Na2Be5Zn3P6 (Cm)

This crystal was built from NaBe4As3 (R-3m; itself a constructed crystal) by replacing As by P, then replacing 37.5% of the Be by Zn in an ordered pattern.

How was it computed?
PBEsol: plane-wave DFT (VASP), gave the structure
HSE06: hybrid DFT (VASP), at the PBEsol geometry
MACE-MPA-0: machine-learned potential, relaxed for itself

Computing times, on virtual CPUs of a shared Intel Xeon server
Method | k-points | One run
PBEsol (VASP) | 7×4×7 | 4.1 min on 2 CPUs
HSE06 (VASP) | 4×2×4 | 7.4 min on 16 CPUs
MACE-MPA-0 | n/a | under 1 s on 1 CPU
One run is the wall time to compute the 16-atom cell from scratch, at fixed geometry with those k-points, plus any analysis of its bands, orbitals and charges, which differs between methods.

The formation energy's elemental references include orthorhombic P.

Where are the atoms?
The crystal is monoclinic (Cm). Its primitive cell in extended XYZ format, in Å:
16
Lattice="1.902 -3.2943 0 5.7025 3.2924 0.0115 0.0163 -2.1868 10.0577" pbc="T T T"
Be 1.939 -3.273 5.995
Be 3.801 -0.002 5.955
Be 5.699 1.094 4.125
Be 3.832 -2.18 4.101
Be 5.716 -1.092 2.565
Zn 1.888 -1.106 2.429
Zn 1.908 -1.095 7.54
Zn 5.721 -1.09 7.505
Na 7.583 -0.014 0.067
Na 3.827 -2.183 10.055
P 1.899 -1.1 5.021
P 5.716 -1.093 4.957
P 1.906 -3.292 8.138
P 3.82 0.009 8.093
P 5.6 1.037 2.025
P 3.916 -2.132 1.989

What does the calculation predict?
Property | PBEsol | HSE06 | MACE-MPA-0
Band gap (eV) | 0.06 | 0.74 | n/a
Formation energy (eV/atom) | −0.255 | n/a | −0.267
Volume per atom (Å³) | 15.75 | n/a | 16.15
Bulk modulus (GPa) | n/a | n/a | 62

The PBEsol gap is so narrow that the bands may be crossed or inverted.

What is known of its stability?
At 0 K, MACE-MPA-0 finds no imaginary vibration in a supercell of 64 atoms. Its PBEsol energy of mixing from NaBe4P3 and NaZn4P3 in the R-3m structure is +56 meV/atom.